Relaxed structures from a DFT study of Si substituting for Sc at the coincidence interface of Al3Sc(111) with two sheets of graphene

They can include metastable forms and reference structures, such as a clean host or a free molecule. Learned potentials proposed many of the starting structures, and made any amorphous part.

A periodic cell (Al54C64Sc17Si), relaxed in r2SCAN+rVV10 with the first 44 atoms held:
136
Lattice="8.6554 4.9972 0 -8.6554 4.9972 0 0 0 22.6063" pbc="T T T"
C -0.731 1.244 16.466
C 2.155 1.244 16.472
C -2.894 2.493 16.453
C -0.009 2.493 16.47
C 1.433 2.492 16.475
C 4.319 2.493 16.47
C -5.058 3.741 16.466
C -2.172 3.741 16.467
C -0.73 3.742 16.472
C 2.155 3.742 16.477
C 3.598 3.743 16.466
C 6.482 3.743 16.467
C -7.221 4.992 16.475
C -4.337 4.991 16.477
C -2.893 4.991 16.479
C -0.01 4.992 16.477
C 1.433 4.992 16.479
C 4.319 4.992 16.453
C 5.761 4.992 16.453
C 8.646 4.992 16.477
C -5.058 6.242 16.475
C -2.172 6.242 16.477
C -0.73 6.241 16.475
C 2.155 6.242 16.467
C 3.598 6.241 16.453
C 6.482 6.241 16.453
C -2.894 7.49 16.472
C -0.008 7.489 16.477
C 1.434 7.49 16.472
C 4.319 7.49 16.453
C -0.73 8.739 16.479
C 2.155 8.739 16.47
Al -2.2 2.061 20.087
Al 0.738 2.064 20.078
Al -6.503 4.604 20.078
Al -0.728 4.604 20.079
Al 5.04 4.607 20.087
Al -5.081 7.057 20.078
Al -2.149 7.057 20.079
Al 0.686 7.061 20.079
Al 3.625 7.058 20.087
Sc -3.615 4.575 20.22
Sc 2.155 4.575 20.22
Sc 7.925 4.575 20.22
Al -0.732 1.254 2.309
Sc 2.152 1.255 2.307
Al -5.063 3.753 2.307
Al -2.178 3.754 2.308
Al 0.711 3.755 2.313
Al 3.59 3.757 2.306
Al 6.483 3.756 2.313
Al -3.617 6.253 2.308
Sc -0.734 6.252 2.333
Al 2.151 6.25 2.313
Sc 5.037 6.252 2.306
Al 0.704 8.754 2.313
Al -2.174 2.093 4.661
Al 0.716 2.097 4.667
Al 3.593 2.091 4.662
Al -6.503 4.591 4.67
Sc -3.627 4.587 4.659
Al -0.741 4.591 4.69
Sc 2.154 4.598 4.686
Al 5.045 4.595 4.668
Sc 7.929 4.588 4.689
Al -2.177 7.081 4.69
Al 0.703 7.085 4.704
Al 3.595 7.088 4.669
Sc -0.727 2.881 6.996
Al -3.598 2.955 7.048
Sc 4.997 2.956 6.992
Al -5.03 5.431 7.047
Sc 2.195 7.95 7
Al 2.14 2.965 7.056
Al -7.941 5.405 7.067
Al -2.169 5.431 7.113
Al 0.688 5.431 7.14
Al 3.576 5.439 7.065
Al 6.5 5.401 7.058
Al -0.74 7.9 7.147
Sc 2.18 1.3 9.375
Al -2.147 3.837 9.384
Al 0.717 3.834 9.417
Al -3.543 6.251 9.38
Sc 5.079 6.279 9.371
Si -0.309 6.494 9.44
Al -2.121 8.737 9.424
Al -0.702 1.216 9.505
Al -4.969 3.818 9.52
Al 3.558 3.827 9.494
Al 2.254 6.307 9.51
Al 0.79 8.828 9.509
C 0.105 0.154 13.122
C -2.057 1.404 13.105
C 0.826 1.403 13.109
C 2.27 1.404 13.1
C -4.223 2.655 13.108
C -1.336 2.653 13.11
C 0.106 2.654 13.113
C 2.992 2.654 13.105
C 4.434 2.654 13.111
C -6.386 3.902 13.123
C -3.5 3.903 13.113
C -2.058 3.903 13.112
C 0.827 3.903 13.117
C 2.269 3.903 13.117
C 5.156 3.902 13.113
C 6.598 3.902 13.12
C -5.663 5.15 13.11
C -4.221 5.152 13.114
C -1.336 5.152 13.117
C 0.106 5.152 13.122
C 2.99 5.152 13.119
C 4.433 5.151 13.107
C 7.319 5.151 13.119
C -3.5 6.401 13.113
C -2.058 6.401 13.118
C 0.827 6.401 13.128
C 2.269 6.401 13.125
C 5.155 6.401 13.097
C -1.336 7.65 13.124
C 0.106 7.65 13.13
C 2.99 7.65 13.121
C 0.827 8.899 13.128
Al 0.731 0.431 22.519
Al -3.618 2.887 22.52
Al 2.152 2.889 22.52
Al -5.082 5.429 22.518
Al -2.152 5.429 22.523
Al 0.691 5.427 22.526
Al 3.616 5.428 22.519
Al 6.463 5.426 22.522
Al -0.733 7.886 22.526
Sc -0.732 2.916 22.581
Sc 5.038 2.918 22.579
Sc 2.152 7.914 22.581

A periodic cell (Al54C64Sc17Si), relaxed in r2SCAN+rVV10 with the first 44 atoms held:
136
Lattice="8.6554 4.9972 0 -8.6554 4.9972 0 0 0 22.6063" pbc="T T T"
C -0.731 1.244 16.466
C 2.155 1.244 16.472
C -2.894 2.493 16.453
C -0.009 2.493 16.47
C 1.433 2.492 16.475
C 4.319 2.493 16.47
C -5.058 3.741 16.466
C -2.172 3.741 16.467
C -0.73 3.742 16.472
C 2.155 3.742 16.477
C 3.598 3.743 16.466
C 6.482 3.743 16.467
C -7.221 4.992 16.475
C -4.337 4.991 16.477
C -2.893 4.991 16.479
C -0.01 4.992 16.477
C 1.433 4.992 16.479
C 4.319 4.992 16.453
C 5.761 4.992 16.453
C 8.646 4.992 16.477
C -5.058 6.242 16.475
C -2.172 6.242 16.477
C -0.73 6.241 16.475
C 2.155 6.242 16.467
C 3.598 6.241 16.453
C 6.482 6.241 16.453
C -2.894 7.49 16.472
C -0.008 7.489 16.477
C 1.434 7.49 16.472
C 4.319 7.49 16.453
C -0.73 8.739 16.479
C 2.155 8.739 16.47
Al -2.2 2.061 20.087
Al 0.738 2.064 20.078
Al -6.503 4.604 20.078
Al -0.728 4.604 20.079
Al 5.04 4.607 20.087
Al -5.081 7.057 20.078
Al -2.149 7.057 20.079
Al 0.686 7.061 20.079
Al 3.625 7.058 20.087
Sc -3.615 4.575 20.22
Sc 2.155 4.575 20.22
Sc 7.925 4.575 20.22
Al -0.734 1.253 2.312
Sc 2.151 1.256 2.333
Al -5.06 3.755 2.315
Al -2.182 3.754 2.306
Al 0.71 3.754 2.309
Al 3.592 3.754 2.308
Al 6.482 3.754 2.308
Al -3.619 6.249 2.311
Sc -0.734 6.251 2.305
Al 2.151 6.256 2.307
Sc 5.036 6.251 2.307
Al 0.703 8.753 2.312
Al -2.178 2.082 4.665
Al 0.714 2.094 4.691
Al 3.589 2.095 4.691
Al -6.506 4.595 4.705
Sc -3.625 4.584 4.687
Al -0.734 4.591 4.663
Sc 2.15 4.598 4.66
Al 5.036 4.589 4.663
Sc 7.924 4.586 4.686
Al -2.176 7.078 4.666
Al 0.708 7.089 4.668
Al 3.594 7.088 4.668
Sc -0.782 2.945 6.991
Sc 5.082 2.944 6.994
Al 0.717 5.395 7.048
Al 3.584 5.393 7.047
Sc 2.151 7.873 7.003
Al 0.724 0.445 7.146
Al -3.64 2.938 7.066
Al 2.15 2.914 7.117
Al -5.076 5.44 7.145
Al -2.213 5.417 7.059
Al 6.512 5.418 7.058
Al -0.714 7.935 7.068
Al -0.684 1.228 9.417
Al 0.751 3.705 9.389
Al 3.546 3.701 9.382
Si -6.49 5.821 9.445
Al -3.669 6.225 9.428
Sc -0.743 6.226 9.374
Sc 5.042 6.223 9.376
Al -5.049 3.67 9.498
Al -2.244 3.767 9.507
Al 2.152 6.165 9.534
Al 0.697 8.678 9.504
Al -2.112 8.761 9.508
C 0.059 0.152 13.116
C -2.104 1.402 13.105
C 0.78 1.401 13.107
C 2.222 1.402 13.106
C -4.27 2.652 13.109
C -1.383 2.651 13.108
C 0.059 2.651 13.108
C 2.944 2.651 13.105
C 4.386 2.651 13.109
C -6.433 3.9 13.119
C -3.548 3.9 13.114
C -2.106 3.9 13.112
C 0.78 3.9 13.112
C 2.222 3.9 13.11
C 5.108 3.9 13.11
C 6.55 3.901 13.118
C -5.711 5.149 13.112
C -4.269 5.15 13.114
C -1.384 5.15 13.118
C 0.059 5.15 13.121
C 2.943 5.149 13.112
C 4.386 5.149 13.103
C 7.272 5.149 13.115
C -3.547 6.398 13.114
C -2.105 6.399 13.122
C 0.78 6.399 13.128
C 2.223 6.399 13.12
C 5.108 6.399 13.097
C -1.383 7.648 13.127
C 0.058 7.648 13.132
C 2.944 7.648 13.118
C 0.78 8.897 13.122
Al 0.733 0.432 22.525
Al -3.618 2.89 22.521
Al 2.152 2.889 22.524
Al -5.081 5.428 22.526
Al -2.155 5.428 22.52
Al 0.69 5.428 22.518
Al 3.618 5.429 22.518
Al 6.462 5.427 22.522
Al -0.732 7.886 22.521
Sc -0.733 2.918 22.58
Sc 5.04 2.916 22.579
Sc 2.152 7.914 22.581

A slab (Al54C64Sc17Si), relaxed in r2SCAN+rVV10 with the first 44 atoms held:
136
Lattice="8.6554 4.9972 0 -8.6554 4.9972 0 0 0 32.02" pbc="T T F"
C -2.894 2.493 9.842
C 4.319 4.992 9.841
C 5.761 4.992 9.842
C 3.598 6.241 9.842
C 6.482 6.241 9.841
C 4.319 7.49 9.841
C -0.731 1.244 9.855
C 2.155 1.244 9.86
C -0.009 2.493 9.859
C 1.433 2.492 9.864
C 4.319 2.493 9.859
C -5.058 3.741 9.855
C -2.172 3.741 9.856
C -0.73 3.742 9.86
C 2.155 3.742 9.866
C 3.598 3.743 9.855
C 6.482 3.743 9.856
C -7.221 4.992 9.864
C -4.337 4.991 9.866
C -2.893 4.991 9.867
C -0.01 4.992 9.865
C 1.433 4.992 9.867
C 8.646 4.992 9.866
C -5.058 6.242 9.864
C -2.172 6.242 9.865
C -0.73 6.241 9.863
C 2.155 6.242 9.856
C -2.894 7.49 9.86
C -0.008 7.489 9.865
C 1.434 7.49 9.86
C -0.73 8.739 9.867
C 2.155 8.739 9.859
Al -2.2 2.061 13.476
Al 0.738 2.064 13.467
Al -6.503 4.604 13.467
Al -0.728 4.604 13.467
Al 5.04 4.607 13.476
Al -5.081 7.057 13.467
Al -2.149 7.057 13.467
Al 0.686 7.061 13.467
Al 3.625 7.058 13.476
Sc -3.615 4.575 13.609
Sc 2.155 4.575 13.609
Sc 7.925 4.575 13.609
C 0.135 0.132 6.484
C -2.029 1.382 6.482
C 0.855 1.381 6.484
C 2.298 1.382 6.484
C -4.193 2.631 6.482
C -1.309 2.631 6.483
C 0.135 2.631 6.484
C 3.019 2.631 6.484
C 4.462 2.631 6.484
C -6.357 3.88 6.483
C -3.473 3.88 6.483
C -2.029 3.88 6.483
C 0.855 3.88 6.484
C 2.298 3.88 6.484
C 5.183 3.88 6.482
C 6.626 3.88 6.483
C -5.636 5.129 6.484
C -4.193 5.13 6.484
C -1.309 5.129 6.484
C 0.135 5.13 6.484
C 3.019 5.129 6.483
C 4.462 5.13 6.482
C 7.347 5.129 6.483
C -3.473 6.378 6.484
C -2.029 6.379 6.484
C 0.855 6.378 6.484
C 2.298 6.379 6.483
C 5.183 6.378 6.481
C -1.309 7.628 6.484
C 0.135 7.628 6.484
C 3.019 7.628 6.482
C 0.855 8.877 6.484
Al 0.734 0.428 15.91
Al -3.62 2.887 15.91
Al 2.152 2.89 15.911
Al -5.084 5.427 15.906
Al -2.152 5.43 15.908
Al 0.69 5.43 15.911
Al 3.613 5.431 15.911
Al 6.461 5.427 15.912
Al -0.73 7.884 15.915
Sc -0.731 2.915 15.962
Sc 5.038 2.918 15.961
Sc 2.152 7.913 15.982
Al -0.732 1.244 18.293
Sc 2.153 1.246 18.308
Al -5.068 3.75 18.315
Al -2.18 3.756 18.292
Al 0.714 3.755 18.298
Al 3.584 3.761 18.294
Al 6.482 3.758 18.299
Al -3.618 6.25 18.291
Sc -0.73 6.255 18.317
Al 2.149 6.258 18.324
Sc 5.03 6.257 18.308
Al 0.71 8.748 18.323
Al -2.18 2.094 20.641
Al 3.59 2.087 20.639
Al 0.723 2.076 20.654
Al -6.508 4.565 20.699
Sc -3.611 4.598 20.651
Al -0.732 4.596 20.658
Sc 2.147 4.581 20.685
Al 5.029 4.608 20.652
Sc 7.91 4.593 20.686
Al -2.17 7.09 20.658
Al 0.721 7.098 20.72
Al 3.569 7.099 20.697
Sc -0.717 2.891 22.915
Sc 5.009 2.962 22.912
Al -3.575 2.94 23.022
Al -5.032 5.462 23.022
Al 0.679 0.394 23.084
Al 2.141 2.919 23.087
Al -2.163 5.436 23.09
Al 0.648 5.416 23.136
Al 3.545 5.421 23.084
Al 6.462 5.424 23.086
Al -0.775 7.882 23.14
Sc 2.18 7.945 23.186
Al -4.525 4.077 25.341
Al 0.751 3.617 25.428
Al -1.98 3.794 25.355
Al 6.367 3.875 25.435
Al 1.994 5.95 25.428
Sc -6.49 6.094 25.427
Al -3.495 6.421 25.353
Sc 4.894 6.365 25.428
Al 0.354 8.785 25.434
Al -0.791 1.28 25.518
Al 3.574 3.71 25.52
Si 2.372 8.057 26.587

A slab (Al54C64Sc17Si), relaxed in r2SCAN+rVV10 with the first 44 atoms held:
136
Lattice="8.6554 4.9972 0 -8.6554 4.9972 0 0 0 32.02" pbc="T T F"
C -2.894 2.493 9.842
C 4.319 4.992 9.841
C 5.761 4.992 9.842
C 3.598 6.241 9.842
C 6.482 6.241 9.841
C 4.319 7.49 9.841
C -0.731 1.244 9.855
C 2.155 1.244 9.86
C -0.009 2.493 9.859
C 1.433 2.492 9.864
C 4.319 2.493 9.859
C -5.058 3.741 9.855
C -2.172 3.741 9.856
C -0.73 3.742 9.86
C 2.155 3.742 9.866
C 3.598 3.743 9.855
C 6.482 3.743 9.856
C -7.221 4.992 9.864
C -4.337 4.991 9.866
C -2.893 4.991 9.867
C -0.01 4.992 9.865
C 1.433 4.992 9.867
C 8.646 4.992 9.866
C -5.058 6.242 9.864
C -2.172 6.242 9.865
C -0.73 6.241 9.863
C 2.155 6.242 9.856
C -2.894 7.49 9.86
C -0.008 7.489 9.865
C 1.434 7.49 9.86
C -0.73 8.739 9.867
C 2.155 8.739 9.859
Al -2.2 2.061 13.476
Al 0.738 2.064 13.467
Al -6.503 4.604 13.467
Al -0.728 4.604 13.467
Al 5.04 4.607 13.476
Al -5.081 7.057 13.467
Al -2.149 7.057 13.467
Al 0.686 7.061 13.467
Al 3.625 7.058 13.476
Sc -3.615 4.575 13.609
Sc 2.155 4.575 13.609
Sc 7.925 4.575 13.609
C -2.032 1.292 6.481
C 0.852 1.292 6.482
C -4.196 2.542 6.48
C -1.312 2.541 6.481
C 0.132 2.542 6.482
C 3.016 2.541 6.482
C -6.36 3.791 6.482
C -3.476 3.79 6.481
C -2.032 3.791 6.481
C 0.852 3.791 6.482
C 2.295 3.791 6.482
C 5.18 3.79 6.481
C -8.524 5.04 6.482
C -5.639 5.04 6.482
C -4.196 5.04 6.482
C -1.312 5.04 6.482
C 0.132 5.04 6.482
C 3.016 5.04 6.481
C 4.459 5.04 6.48
C 7.344 5.04 6.481
C -6.36 6.289 6.482
C -3.475 6.289 6.482
C -2.032 6.289 6.482
C 0.852 6.289 6.482
C 2.295 6.29 6.481
C 5.18 6.289 6.48
C -4.196 7.539 6.482
C -1.312 7.538 6.482
C 0.132 7.539 6.482
C 3.016 7.538 6.481
C -2.032 8.788 6.481
C 0.852 8.788 6.482
Al 0.732 0.433 15.906
Al -3.619 2.89 15.916
Al 2.152 2.889 15.912
Al -5.081 5.426 15.909
Al -2.156 5.428 15.909
Al 0.689 5.428 15.908
Al 3.616 5.428 15.914
Al 6.459 5.427 15.913
Al -0.734 7.884 15.908
Sc -0.732 2.918 15.968
Sc 5.035 2.915 15.969
Sc 2.153 7.914 15.97
Al -0.737 1.255 18.302
Sc 2.15 1.254 18.301
Al -5.061 3.754 18.312
Al -2.183 3.756 18.309
Al 0.708 3.756 18.303
Al 3.587 3.755 18.308
Al 6.475 3.752 18.303
Al -3.622 6.25 18.303
Sc -0.735 6.251 18.302
Al 2.149 6.25 18.311
Sc 5.034 6.251 18.327
Al 0.706 8.749 18.299
Al -2.178 2.083 20.682
Al 0.705 2.09 20.655
Al 3.583 2.097 20.661
Al -6.507 4.588 20.668
Sc -3.632 4.586 20.688
Al -0.746 4.592 20.663
Sc 2.145 4.599 20.686
Al 5.04 4.588 20.683
Sc 7.926 4.585 20.653
Al -2.182 7.088 20.654
Al 0.707 7.087 20.665
Al 3.597 7.084 20.703
Al 0.671 0.43 23.037
Sc -0.703 2.954 22.987
Al 2.155 2.962 23.049
Al -2.207 5.398 23.048
Sc -3.63 7.877 22.989
Sc 2.104 7.946 23.005
Al -0.76 7.952 23.037
Al -3.615 2.894 23.145
Al -5.071 5.403 23.067
Al 0.719 5.437 23.066
Al 3.614 5.431 23.142
Al 6.468 5.429 23.1
Sc -0.796 6.278 25.349
Al -0.811 1.25 25.368
Sc 2.106 1.304 25.352
Al -2.242 3.743 25.416
Al 3.57 3.824 25.415
Al 6.446 3.833 25.364
Si 4.55 6.525 25.436
Al -5.175 3.849 25.534
Al 0.712 3.819 25.512
Al -3.671 6.23 25.517
Al 2.01 6.311 25.532
Al 0.604 8.815 25.536

A slab (Al54C64Sc17Si), relaxed in r2SCAN+rVV10 with the first 44 atoms held:
136
Lattice="8.6554 4.9972 0 -8.6554 4.9972 0 0 0 32.02" pbc="T T F"
C -2.894 2.493 9.842
C 4.319 4.992 9.841
C 5.761 4.992 9.842
C 3.598 6.241 9.842
C 6.482 6.241 9.841
C 4.319 7.49 9.841
C -0.731 1.244 9.855
C 2.155 1.244 9.86
C -0.009 2.493 9.859
C 1.433 2.492 9.864
C 4.319 2.493 9.859
C -5.058 3.741 9.855
C -2.172 3.741 9.856
C -0.73 3.742 9.86
C 2.155 3.742 9.866
C 3.598 3.743 9.855
C 6.482 3.743 9.856
C -7.221 4.992 9.864
C -4.337 4.991 9.866
C -2.893 4.991 9.867
C -0.01 4.992 9.865
C 1.433 4.992 9.867
C 8.646 4.992 9.866
C -5.058 6.242 9.864
C -2.172 6.242 9.865
C -0.73 6.241 9.863
C 2.155 6.242 9.856
C -2.894 7.49 9.86
C -0.008 7.489 9.865
C 1.434 7.49 9.86
C -0.73 8.739 9.867
C 2.155 8.739 9.859
Al -2.2 2.061 13.476
Al 0.738 2.064 13.467
Al -6.503 4.604 13.467
Al -0.728 4.604 13.467
Al 5.04 4.607 13.476
Al -5.081 7.057 13.467
Al -2.149 7.057 13.467
Al 0.686 7.061 13.467
Al 3.625 7.058 13.476
Sc -3.615 4.575 13.609
Sc 2.155 4.575 13.609
Sc 7.925 4.575 13.609
C 0.755 1.213 6.487
C -1.409 2.462 6.486
C 0.034 2.462 6.487
C 2.918 2.462 6.487
C -3.573 3.711 6.486
C -2.13 3.712 6.486
C 0.754 3.711 6.487
C 2.198 3.712 6.487
C 5.082 3.711 6.486
C -5.737 4.961 6.487
C -4.294 4.961 6.487
C -1.409 4.961 6.487
C 0.034 4.961 6.487
C 2.918 4.961 6.486
C 4.362 4.961 6.485
C 7.246 4.961 6.486
C -6.457 6.21 6.487
C -3.573 6.21 6.487
C -2.13 6.21 6.487
C 0.754 6.21 6.487
C 2.198 6.21 6.486
C 5.082 6.21 6.484
C 6.526 6.21 6.485
C -4.294 7.46 6.487
C -1.409 7.459 6.487
C 0.034 7.46 6.487
C 2.918 7.459 6.486
C 4.362 7.46 6.485
C -2.13 8.709 6.486
C 0.755 8.709 6.487
C 2.198 8.709 6.487
C 0.034 9.958 6.487
Al 0.732 0.433 15.906
Al -3.619 2.89 15.916
Al 2.151 2.889 15.912
Al -5.081 5.426 15.909
Al -2.156 5.428 15.909
Al 0.689 5.428 15.908
Al 3.616 5.428 15.914
Al 6.459 5.427 15.913
Al -0.734 7.884 15.908
Sc -0.732 2.918 15.968
Sc 5.035 2.915 15.969
Sc 2.153 7.914 15.97
Al -0.737 1.255 18.302
Sc 2.15 1.254 18.3
Al -5.061 3.754 18.312
Al -2.183 3.756 18.308
Al 0.708 3.756 18.303
Al 3.587 3.755 18.308
Al 6.475 3.752 18.303
Al -3.622 6.25 18.303
Sc -0.735 6.251 18.302
Al 2.149 6.25 18.31
Sc 5.034 6.251 18.327
Al 0.706 8.75 18.299
Al -2.178 2.082 20.682
Al 0.705 2.09 20.655
Al 3.583 2.097 20.661
Al -6.507 4.588 20.668
Sc -3.632 4.586 20.688
Al -0.746 4.592 20.663
Sc 2.145 4.599 20.686
Al 5.04 4.588 20.683
Sc 7.925 4.585 20.653
Al -2.182 7.089 20.654
Al 0.707 7.087 20.665
Al 3.597 7.084 20.703
Al 0.671 0.43 23.037
Sc -0.703 2.954 22.986
Al 2.155 2.962 23.05
Al -2.207 5.398 23.048
Sc -3.631 7.876 22.989
Sc 2.103 7.946 23.004
Al -0.761 7.952 23.037
Al -3.616 2.894 23.146
Al -5.071 5.403 23.067
Al 0.719 5.437 23.066
Al 3.614 5.431 23.142
Al 6.468 5.429 23.1
Sc -0.796 6.278 25.349
Al -0.811 1.25 25.368
Sc 2.106 1.302 25.352
Al -2.241 3.744 25.416
Al 3.57 3.823 25.416
Al 6.445 3.835 25.364
Si 4.554 6.519 25.438
Al -5.172 3.846 25.532
Al 0.712 3.818 25.512
Al -3.671 6.229 25.517
Al 2.012 6.311 25.531
Al 0.604 8.815 25.535
